Relaxed point defects in MgSnS3 (Cmc21)

Each is one defect in a periodic cell, named by the atoms that it adds and removes. Nearby atoms may have rearranged, and its site needn't be the most stable one. Unless it was free, the lattice is the bulk crystal's, which may come from another functional.

S in place of one Mg atom (Mg9S31Sn10, charge +1, atomic moments summing to 0.7 μB), loosely relaxed in r2SCAN+rVV10:
50
Lattice="7.5983 0 -6.243 5.6987 9.7668 0 5.6987 -9.7668 6.243" pbc="T T T"
S 9.606 4.388 -4.752
S 7.618 1.106 -4.506
S 11.433 1.194 -4.517
S 9.421 -2.053 -4.248
S 11.367 7.696 -4.202
Sn 5.779 2.327 -3.496
Sn 9.475 2.328 -3.537
Sn 13.316 2.316 -3.466
Mg 13.254 6.365 -3.168
Mg 9.517 6.316 -3.144
S 13.219 -4.468 -1.596
S 9.465 -4.323 -1.596
S 7.6 5.45 -1.589
S 11.412 5.425 -1.582
S 15.133 -1.33 -1.411
S 11.411 -1.243 -1.435
S 7.556 -1.131 -1.352
S 3.811 -1.162 -1.334
S 11.5 -7.394 -1.175
S 5.722 2.097 -1.153
S 9.526 2.107 -1.19
S 13.388 2.127 -1.133
S 13.189 -6.282 -0.575
Sn 5.696 -2.304 -0.287
Sn 9.455 -2.251 -0.345
Sn 17.071 -2.343 -0.272
Sn 7.573 7.513 -0.333
Sn 13.235 -2.284 -0.224
Mg 7.609 3.399 -0.117
Mg 11.413 3.38 -0.116
Mg 3.855 3.389 -0.023
Mg 9.42 -6.222 0.072
S 9.492 4.349 1.463
S 5.766 4.357 1.507
S 7.492 -5.443 1.572
S 15.296 1.201 1.605
S 11.177 -5.333 1.654
S 11.438 1.119 1.676
S 7.621 1.097 1.793
S 9.526 -2.046 1.981
S 5.684 -2.215 2.064
S 13.298 -2.08 2.077
Sn 9.545 2.27 2.623
Sn 7.685 -7.565 2.704
Mg 3.645 -3.386 2.996
Mg 7.721 -3.393 3.023
Mg 11.372 -3.373 3.159
S 9.466 -4.367 4.668
S 11.328 -1.193 4.853
S 7.792 -7.878 5.039

S in place of one Mg atom (Mg9S31Sn10, charge -1, atomic moments summing to 0.7 μB), loosely relaxed in r2SCAN+rVV10:
50
Lattice="7.5983 0 -6.243 5.6987 9.7668 0 5.6987 -9.7668 6.243" pbc="T T T"
S 9.496 4.387 -4.713
S 11.374 1.202 -4.541
S 7.581 1.012 -4.337
S 9.553 -2.133 -4.246
S 11.432 7.663 -4.233
Sn 5.715 2.301 -3.497
Sn 9.437 2.339 -3.521
Sn 13.277 2.297 -3.496
Mg 9.536 6.325 -3.169
Mg 13.342 6.354 -3.15
S 9.57 -4.381 -1.577
S 13.435 -4.182 -1.64
S 7.626 5.426 -1.583
S 11.439 5.459 -1.57
S 3.825 -1.154 -1.414
S 7.673 -1.184 -1.425
S 11.41 -1.139 -1.393
S 12.616 -6.626 -1.255
S 15.231 -1.028 -1.33
S 9.488 2.172 -1.168
S 13.278 2.163 -1.155
S 16.812 1.55 -1.14
S 5.624 2.194 -1.148
Sn 5.743 -2.225 -0.354
Sn 9.55 -2.3 -0.335
Sn 13.334 -2.211 -0.31
Sn 7.641 7.489 -0.335
Mg 7.573 3.385 -0.04
Mg 11.354 3.425 -0.042
Mg 3.726 3.478 -0.013
Mg 9.461 -6.379 0.053
S 7.529 -5.447 1.55
S 5.69 4.379 1.522
S 9.462 4.354 1.543
S 11.266 -5.415 1.557
S 15.194 1.144 1.718
S 7.585 1.235 1.659
S 11.408 1.157 1.69
S 5.752 -2.054 1.968
S 9.541 -2.091 1.993
S 13.314 -2.104 2.024
Sn 7.612 -7.528 2.792
Sn 9.557 2.282 2.803
Mg 7.648 -3.373 3.035
Mg 3.895 -3.39 3.09
Mg 11.413 -3.449 3.087
S 9.499 -4.273 4.669
S 11.448 -1.16 4.852
S 7.615 -7.729 5.111
Sn 9.52 -2.214 5.92

S in place of one Sn atom (Mg10S31Sn9, charge +2), relaxed in r2SCAN+rVV10:
50
Lattice="7.5983 0 -6.243 5.6987 9.7668 0 5.6987 -9.7668 6.243" pbc="T T T"
S 9.493 4.346 -4.72
S 7.621 1.169 -4.544
S 11.446 7.696 -4.228
Sn 13.285 2.21 -3.452
Sn 5.716 2.269 -3.488
Sn 9.507 2.273 -3.468
Mg 9.493 6.382 -3.291
Mg 13.135 6.212 -3.077
S 9.477 -4.268 -1.69
S 13.395 -4.317 -1.568
S 11.221 5.424 -1.578
S 7.492 -1.21 -1.463
S 11.385 -1.184 -1.499
S 15.286 -1.13 -1.397
S 7.562 5.642 -1.399
S 3.479 -1.219 -1.265
S 5.723 2.175 -1.152
S 13.3 2.111 -1.123
S 17.124 2.079 -1.121
S 9.468 2.163 -1.137
Sn 9.469 -2.215 -0.378
Sn 13.322 -2.218 -0.375
S 7.575 7.458 -0.445
Sn 5.646 -2.328 -0.291
Mg 9.511 -6.363 -0.083
Mg 13.321 -6.377 -0.051
Mg 3.811 3.409 -0.049
Mg 11.395 3.361 -0.014
Mg 7.598 3.341 0.091
S 7.62 -5.398 1.482
S 11.425 -5.427 1.49
S 1.888 -2.272 1.493
S 5.676 4.303 1.56
S 9.509 4.305 1.561
S 3.784 1.144 1.7
S 7.603 1.145 1.708
S 11.432 1.159 1.72
S 15.215 1.163 1.714
S 5.65 -2.08 2.013
S 13.288 -2.082 1.967
S 9.474 -2.042 1.959
Sn 7.627 -7.461 2.758
Sn 9.516 2.22 2.792
Mg 11.355 -3.387 2.915
Mg 7.628 -3.4 3.056
Mg 3.926 -3.539 3.156
S 9.597 -4.295 4.617
S 11.706 -1.184 4.995
S 7.626 -7.614 5.086
Sn 9.527 -2.307 5.937

S in place of one Sn atom (Mg10S31Sn9, charge +1, atomic moments summing to 0.7 μB), relaxed in r2SCAN+rVV10:
50
Lattice="7.5983 0 -6.243 5.6987 9.7668 0 5.6987 -9.7668 6.243" pbc="T T T"
S 9.476 4.378 -4.68
S 11.369 1.146 -4.524
S 7.62 1.173 -4.527
S 11.414 7.677 -4.249
Sn 5.709 2.258 -3.466
Sn 9.499 2.297 -3.452
Sn 13.282 2.213 -3.447
Mg 13.183 6.246 -3.099
Mg 9.501 6.436 -3.143
S 9.516 -4.32 -1.682
S 13.359 -4.348 -1.594
S 3.941 -1.117 -1.621
S 11.326 5.419 -1.561
S 7.649 -1.208 -1.512
S 11.409 -1.21 -1.502
S 15.236 -1.173 -1.424
S 7.495 5.647 -1.384
S 13.298 2.093 -1.117
S 17.121 2.079 -1.116
S 5.726 2.192 -1.133
S 9.472 2.186 -1.12
Sn 9.515 -2.271 -0.376
Sn 13.311 -2.266 -0.368
Sn 5.703 -2.222 -0.396
S 7.447 7.486 -0.375
Mg 9.509 -6.372 -0.071
Mg 13.316 -6.371 -0.03
Mg 3.786 3.405 -0.033
Mg 11.411 3.401 -0.023
Mg 7.593 3.401 0.069
S 7.621 -5.425 1.508
S 11.41 -5.439 1.515
S 1.742 -2.278 1.597
S 5.662 4.298 1.565
S 9.511 4.323 1.556
S 7.604 1.161 1.706
S 11.416 1.165 1.736
S 15.21 1.162 1.714
S 5.671 -2.08 1.942
S 9.492 -2.083 1.96
S 13.271 -2.113 1.968
Sn 7.621 -7.483 2.783
Sn 9.503 2.247 2.798
Mg 7.594 -3.393 3.032
Mg 11.362 -3.413 2.99
Mg 3.909 -3.48 3.102
S 9.525 -4.347 4.614
S 11.535 -1.233 5.008
S 7.611 -7.654 5.115
Sn 9.467 -2.348 5.926

Mg in place of one S atom (Mg11S29Sn10, charge +2), relaxed in r2SCAN+rVV10:
50
Lattice="7.5983 0 -6.243 5.6987 9.7668 0 5.6987 -9.7668 6.243" pbc="T T T"
S 9.443 4.263 -4.741
S 7.517 1.103 -4.527
S 9.531 -2.134 -4.351
S 11.364 7.625 -4.371
Sn 9.448 2.18 -3.462
Sn 5.603 2.2 -3.445
Sn 13.268 2.215 -3.447
Mg 13.357 6.333 -3.252
Mg 9.665 6.121 -3.159
S 7.606 5.266 -1.799
S 9.539 -4.4 -1.697
S 9.395 8.369 -1.662
S 11.489 5.435 -1.64
S 11.622 -1.414 -1.5
S 15.115 -1.261 -1.487
S 7.727 -1.181 -1.544
S 5.661 2.005 -1.117
S 9.52 2.022 -1.133
S 17.008 1.993 -1.086
S 13.25 2.065 -1.115
Sn 9.643 -2.324 -0.464
Sn 5.828 -2.221 -0.469
Sn 7.626 7.202 -0.38
Mg 9.433 -6.368 -0.107
Sn 13.386 -2.611 -0.119
Mg 7.588 3.245 -0.08
Mg 11.377 3.41 -0.111
Mg 13.191 -6.48 -0.012
Mg 3.85 3.362 0.052
S 7.625 -5.048 1.227
S 9.466 4.284 1.443
S 11.349 -5.498 1.492
S 5.726 4.281 1.505
S 3.768 1.132 1.696
S 7.586 1.101 1.737
S 5.596 -1.942 1.823
S 9.729 -2.036 1.881
S 9.133 -8.31 1.965
S 11.581 1.473 2.011
Sn 9.401 2.286 2.833
Mg 7.601 -3.062 2.87
Mg 3.862 -3.473 2.995
Sn 7.312 -6.492 3.066
Mg 11.237 -3.656 3.124
Mg 13.345 0.231 3.607
S 5.798 -4.618 4.338
S 9.427 -4.415 4.634
S 11.525 -1.392 4.654
S 7.612 -7.637 5.155
Sn 9.415 -2.276 5.785

Mg in place of one S atom (Mg11S29Sn10, charge +4), loosely relaxed in r2SCAN+rVV10:
50
Lattice="7.5983 0 -6.243 5.6987 9.7668 0 5.6987 -9.7668 6.243" pbc="T T T"
S 9.443 4.444 -4.765
S 9.485 -2.106 -4.276
S 11.48 7.601 -4.317
S 11.315 1.386 -4.183
Sn 13.411 2.244 -3.297
Mg 9.461 6.536 -3.297
Mg 13.365 6.277 -3.174
Sn 10.046 3.088 -2.918
S 7.633 5.233 -1.739
S 11.388 5.194 -1.728
S 9.537 -4.405 -1.572
S 13.294 -4.223 -1.633
S 3.757 -1.32 -1.459
S 7.557 -1.301 -1.54
S 15.364 -1.308 -1.487
S 11.345 -1.108 -1.489
S 17.107 2.189 -1.051
S 5.784 1.917 -1.01
S 9.456 1.973 -0.973
S 13.354 2.004 -0.958
Sn 5.694 -2.357 -0.42
Sn 9.497 -2.298 -0.399
Sn 13.285 -2.109 -0.438
Sn 7.758 7.139 -0.279
Mg 13.299 -6.097 -0.098
Mg 7.595 3.333 0.031
Mg 11.411 3.36 0.02
Mg 9.42 -6.321 0.1
Mg 3.869 3.189 0.219
S 7.47 -5.387 1.543
S 11.47 -5.313 1.468
S 9.517 4.374 1.522
S 5.774 4.276 1.585
S 5.632 -2.065 1.887
S 9.48 -2.111 1.939
S 13.379 -1.834 1.888
S 7.63 1.048 1.875
S 9.597 -8.272 2.038
S 11.352 1.002 2.157
Mg 11.546 -3.21 2.763
Sn 9.4 2.387 2.805
Sn 7.542 -7.37 2.869
Mg 7.522 -3.319 2.973
Mg 3.773 -3.36 3.091
Sn 10.891 -6.628 3.356
S 9.358 -4.771 4.548
Mg 11.282 0.608 4.703
S 11.404 -1.727 4.853
S 7.47 -7.714 5.256
Sn 9.394 -2.689 5.918

Mg in place of one S atom (Mg11S29Sn10, charge -2), loosely relaxed in r2SCAN+rVV10:
50
Lattice="7.5983 0 -6.243 5.6987 9.7668 0 5.6987 -9.7668 6.243" pbc="T T T"
Mg 7.847 0.553 -6.023
S 9.508 4.322 -4.748
S 9.36 -1.864 -4.254
S 11.349 7.703 -4.248
Sn 9.334 1.964 -3.754
Sn 5.844 1.773 -3.558
Sn 13.388 2.399 -3.505
Mg 9.478 6.26 -3.18
Mg 13.332 6.422 -3.145
S 7.478 5.218 -1.823
S 13.231 -4.242 -1.66
S 11.499 5.423 -1.679
S 9.578 -4.337 -1.565
S 7.603 -1.163 -1.364
S 15.236 -1.159 -1.393
S 11.389 -1.09 -1.368
S 3.729 -1.419 -1.317
S 9.527 2.117 -1.34
S 5.58 2.101 -1.155
S 13.357 2.228 -1.158
S 17.309 1.813 -0.691
Sn 5.724 -2.357 -0.302
Sn 9.51 -2.276 -0.312
Sn 13.302 -2.201 -0.334
Mg 7.587 3.214 -0.2
Mg 11.327 3.426 -0.128
Sn 7.93 6.804 -0.087
Mg 13.209 -6.034 0.029
Mg 3.822 3.372 0.021
Mg 9.565 -6.513 0.159
S 9.371 5.034 1.051
S 7.558 -5.371 1.546
S 5.72 4.484 1.468
S 11.36 -5.576 1.626
S 3.998 1.229 1.686
S 11.131 1.489 1.726
S 14.924 1.112 1.762
S 7.793 1.455 1.805
S 13.252 -2.177 1.993
S 9.535 -2.095 2.024
S 5.782 -1.949 2.006
Sn 7.44 -7.478 2.766
Mg 11.342 -3.566 3.006
Mg 3.764 -3.175 3.047
Mg 7.595 -3.37 3.066
Sn 9.479 2.879 3.141
S 9.425 -4.395 4.63
S 11.555 -1.433 5.066
S 7.46 -7.567 5.172
Sn 9.48 -2.381 5.92

Mg in place of one S atom (Mg11S29Sn10, charge +1, atomic moments summing to 0.7 μB), loosely relaxed in r2SCAN+rVV10:
50
Lattice="7.5983 0 -6.243 5.6987 9.7668 0 5.6987 -9.7668 6.243" pbc="T T T"
S 9.442 4.256 -4.74
S 7.537 1.075 -4.502
S 11.4 1.122 -4.497
S 9.498 -2.138 -4.37
S 11.313 7.625 -4.331
Sn 9.463 2.179 -3.455
Sn 5.63 2.183 -3.441
Sn 13.31 2.231 -3.44
Mg 13.313 6.339 -3.267
Mg 9.629 6.128 -3.16
S 7.577 5.275 -1.782
S 9.532 -4.406 -1.738
S 11.453 5.392 -1.664
S 9.416 8.375 -1.653
S 11.578 -1.411 -1.489
S 15.094 -1.313 -1.483
S 7.696 -1.211 -1.537
S 5.683 1.997 -1.111
S 9.533 2.047 -1.123
S 16.992 2.011 -1.084
S 13.266 2.062 -1.113
Sn 9.609 -2.352 -0.464
Sn 5.807 -2.281 -0.468
Sn 7.602 7.259 -0.414
Mg 9.416 -6.333 -0.095
Sn 13.357 -2.616 -0.106
Mg 7.597 3.269 -0.069
Mg 11.415 3.416 -0.053
Mg 13.207 -6.499 -0.035
Mg 3.815 3.286 0.033
S 7.586 -4.985 1.141
S 9.457 4.327 1.44
S 11.368 -5.509 1.492
S 5.692 4.284 1.482
S 7.642 1.144 1.744
S 5.576 -1.924 1.818
S 9.185 -8.332 1.947
S 9.712 -2.043 1.876
S 11.668 1.599 2.038
Mg 7.57 -3.063 2.845
Sn 9.479 2.334 2.841
Mg 3.859 -3.449 3.01
Mg 11.212 -3.668 3.12
Sn 7.575 -6.371 3.168
Mg 13.326 0.258 3.562
S 5.778 -4.589 4.388
S 9.336 -4.536 4.53
S 11.551 -1.378 4.552
S 7.575 -7.757 5.24
Sn 9.415 -2.357 5.791

Mg in place of one S atom (Mg11S29Sn10, charge +3, atomic moments summing to 0.7 μB), loosely relaxed in r2SCAN+rVV10:
50
Lattice="7.5983 0 -6.243 5.6987 9.7668 0 5.6987 -9.7668 6.243" pbc="T T T"
S 9.537 4.597 -4.854
S 9.507 -2.092 -4.251
S 11.288 1.486 -4.216
S 11.488 7.838 -4.166
Sn 13.396 2.309 -3.341
Mg 9.479 6.668 -3.268
Mg 13.331 6.371 -3.168
Sn 10.027 3.227 -2.957
S 11.406 5.242 -1.715
S 7.699 5.262 -1.734
S 9.526 -4.403 -1.571
S 13.292 -4.246 -1.648
S 7.588 -1.281 -1.452
S 11.329 -1.117 -1.46
S 3.722 -1.261 -1.39
S 15.324 -1.32 -1.43
S 17.132 2.161 -1.092
S 5.824 1.861 -1.021
S 9.479 2.019 -1.037
S 13.36 2.041 -1.009
Sn 5.675 -2.313 -0.39
Sn 13.266 -2.133 -0.419
Sn 9.512 -2.324 -0.344
Sn 7.687 7.181 -0.271
Mg 13.364 -6.117 -0.122
Sn 16.846 -2.814 -0.107
Mg 7.597 3.343 -0.011
Mg 11.414 3.37 0
Mg 9.459 -6.339 0.073
Mg 3.936 3.224 0.13
S 7.479 -5.378 1.507
S 11.562 -5.442 1.458
S 9.516 4.381 1.508
S 5.792 4.351 1.553
S 7.612 1.093 1.833
S 5.66 -2.085 1.922
S 13.255 -1.925 1.922
S 9.512 -8.387 1.956
S 9.511 -2.153 1.989
S 11.356 1.018 2.106
Sn 9.408 2.385 2.777
Sn 7.547 -7.339 2.865
Mg 11.482 -3.398 2.904
Mg 7.566 -3.345 3.029
Mg 3.775 -3.366 3.093
Sn 10.829 -6.795 3.291
S 9.504 -4.933 4.379
Mg 11.278 0.524 4.63
S 11.288 -1.798 4.94
S 7.471 -7.773 5.24

Mg in place of one S atom (Mg11S29Sn10, charge -1, atomic moments summing to 0.7 μB), loosely relaxed in r2SCAN+rVV10:
50
Lattice="7.5983 0 -6.243 5.6987 9.7668 0 5.6987 -9.7668 6.243" pbc="T T T"
Mg 7.908 0.545 -6.148
S 9.489 4.31 -4.718
S 9.361 -1.886 -4.264
S 11.366 7.722 -4.237
Sn 9.274 2.009 -3.672
Sn 5.809 1.994 -3.611
Sn 13.339 2.358 -3.499
Mg 9.485 6.286 -3.167
Mg 13.325 6.399 -3.16
S 7.486 5.19 -1.814
S 13.239 -4.237 -1.667
S 11.5 5.427 -1.667
S 9.562 -4.345 -1.569
S 7.628 -1.172 -1.381
S 15.242 -1.176 -1.389
S 11.391 -1.082 -1.397
S 3.703 -1.434 -1.307
S 9.547 2.101 -1.292
S 5.608 2.02 -1.202
S 13.356 2.195 -1.155
S 11.642 -7.935 -0.572
Sn 5.74 -2.32 -0.33
Sn 9.534 -2.275 -0.319
Sn 13.289 -2.191 -0.342
Mg 7.59 3.19 -0.178
Mg 11.344 3.442 -0.107
Sn 7.963 6.745 -0.063
Mg 13.223 -6.006 0.025
Mg 3.83 3.372 0.019
Mg 9.531 -6.441 0.118
S 9.366 4.939 1.105
S 5.718 4.431 1.455
S 11.335 -5.47 1.613
S 7.557 -5.382 1.552
S 3.902 1.239 1.662
S 11.151 1.463 1.731
S 14.99 1.151 1.778
S 7.734 1.394 1.785
S 9.524 -2.079 2.013
S 13.277 -2.147 1.986
S 5.77 -1.966 1.987
Sn 7.446 -7.477 2.773
Mg 3.768 -3.184 3.05
Mg 11.359 -3.475 3.059
Mg 7.598 -3.36 3.06
Sn 9.434 2.782 3.119
S 9.429 -4.396 4.64
S 11.559 -1.486 5.016
S 7.489 -7.556 5.171
Sn 9.488 -2.38 5.932

Mg in place of one Sn atom (Mg11S30Sn9, charge -1, atomic moments summing to 0.6 μB), loosely relaxed in r2SCAN+rVV10:
50
Lattice="7.5983 0 -6.243 5.6987 9.7668 0 5.6987 -9.7668 6.243" pbc="T T T"
S 9.523 4.377 -4.73
S 7.638 1.194 -4.49
S 11.404 1.197 -4.514
S 9.481 -2.461 -4.392
S 11.352 7.629 -4.293
Sn 13.328 2.285 -3.455
Sn 5.719 2.299 -3.427
Sn 9.52 2.352 -3.436
Mg 9.445 6.403 -3.094
Mg 13.222 6.384 -3.109
S 9.488 -4.398 -1.59
S 13.3 -4.364 -1.594
S 7.604 5.432 -1.646
S 11.397 5.405 -1.579
S 3.86 -1.153 -1.501
S 11.36 -1.223 -1.467
S 7.616 -1.208 -1.437
S 15.166 -1.196 -1.45
S 5.708 2.124 -1.1
S 9.51 2.11 -1.114
S 13.305 2.104 -1.125
S 17.106 2.12 -1.119
Mg 7.581 7.596 -0.538
Sn 9.477 -2.33 -0.353
Sn 13.287 -2.279 -0.367
Sn 5.628 -2.241 -0.387
Mg 3.796 3.436 -0.053
Mg 7.616 3.515 -0.112
Mg 9.51 -6.37 -0.014
Mg 13.305 -6.349 -0.024
Mg 11.41 3.414 -0.031
S 7.601 -5.441 1.54
S 11.403 -5.423 1.538
S 9.506 4.32 1.538
S 5.724 4.359 1.542
S 7.614 1.158 1.727
S 11.421 1.166 1.717
S 15.229 1.181 1.726
S 13.267 -2.087 1.948
S 5.702 -2.147 1.958
S 9.511 -2.139 1.963
Sn 7.62 -7.504 2.797
Sn 9.514 2.25 2.793
Mg 3.826 -3.43 3.105
Mg 7.606 -3.397 3.075
Mg 11.428 -3.384 3.166
S 9.458 -4.36 4.635
S 11.306 -1.176 4.731
S 7.6 -7.657 5.126
Sn 9.529 -2.254 5.855

Sn in place of one Mg atom (Mg19S60Sn21, charge +2), relaxed in r2SCAN+rVV10:
100
Lattice="0 0 12.486 -9.4979 -9.7668 0 9.4979 -9.7668 0" pbc="T T T"
S -1.886 -15.212 1.531
S 1.892 -15.213 1.531
S -3.803 -5.429 1.544
S 0.001 -5.428 1.523
S 3.808 -5.428 1.543
S 0.002 -18.301 1.621
S -5.676 -8.593 1.679
S -1.887 -8.603 1.697
S 1.896 -8.604 1.695
S 5.682 -8.594 1.678
S -3.794 -11.888 1.98
S 0.002 -11.89 1.987
S 3.798 -11.888 1.981
S -1.892 -2.095 1.984
S 1.896 -2.095 1.983
Sn -1.946 -17.326 2.803
Sn 1.95 -17.326 2.804
Sn -3.766 -7.503 2.786
Sn 0.004 -7.489 2.778
Sn 3.772 -7.502 2.786
Mg -5.714 -13.16 3.087
Mg 5.717 -13.161 3.088
Mg -1.9 -13.108 3.125
Mg 1.904 -13.108 3.126
Mg 0.002 -3.412 3.079
S -3.783 -14.111 4.631
S 0.002 -14.095 4.634
S 3.787 -14.111 4.632
S -1.9 -4.346 4.646
S 1.904 -4.345 4.645
S -5.698 -10.941 4.813
S 5.702 -10.941 4.814
S 0.002 -1.174 4.824
S -1.886 -10.929 4.85
S 1.89 -10.929 4.85
S -1.888 -17.434 5.118
S 1.893 -17.435 5.118
S -3.801 -7.677 5.11
S 0.002 -7.667 5.102
S 3.806 -7.676 5.11
Sn -3.805 -12.038 5.885
Sn 0.002 -12.044 5.925
Sn 3.809 -12.038 5.886
Sn -1.897 -2.279 5.895
Sn 1.901 -2.278 5.894
Mg 0.003 -16.094 6.174
Mg -5.668 -6.351 6.188
Mg -1.889 -6.363 6.196
Mg 1.894 -6.363 6.195
Mg 5.673 -6.351 6.188
S -1.893 -15.192 7.757
S 1.898 -15.192 7.757
S -3.807 -5.434 7.767
S 0.002 -5.436 7.768
S 3.811 -5.433 7.767
S -1.896 -8.615 7.945
S 1.901 -8.614 7.944
S 0.003 -18.401 7.963
S -5.695 -8.632 7.984
S 5.701 -8.632 7.984
S -3.832 -11.87 8.215
S 3.835 -11.871 8.216
S -1.888 -2.106 8.222
S 1.892 -2.106 8.222
S 0.002 -11.945 8.267
Sn -1.899 -17.267 8.962
Sn 1.905 -17.267 8.962
Sn -3.778 -7.497 9.016
Sn 0.002 -7.503 9.016
Sn 3.783 -7.497 9.015
Mg -5.723 -13.175 9.31
Mg -1.976 -13.155 9.285
Mg 1.979 -13.156 9.286
Mg 5.727 -13.176 9.311
Mg 0.002 -3.417 9.311
S -3.792 -14.108 10.891
S 0.002 -14.107 10.917
S 3.795 -14.108 10.891
S -1.901 -4.349 10.891
S 1.905 -4.348 10.89
S -1.905 -10.958 11.033
S 1.91 -10.959 11.033
S -5.71 -10.936 11.068
S 5.714 -10.938 11.069
S 0.002 -1.169 11.065
S -3.799 -7.679 11.345
S 0.003 -7.676 11.345
S 3.804 -7.678 11.344
S -1.891 -17.391 11.351
S 1.895 -17.391 11.352
Sn -3.815 -12.033 12.139
Sn 3.819 -12.034 12.14
Sn -1.887 -2.286 12.144
Sn 1.891 -2.285 12.143
Sn 0.002 -11.947 12.152
Mg -1.885 -6.367 12.439
Mg 1.889 -6.366 12.439
Mg -5.604 -6.333 12.444
Mg 5.609 -6.333 12.443
Sn 0.002 -16.089 12.453
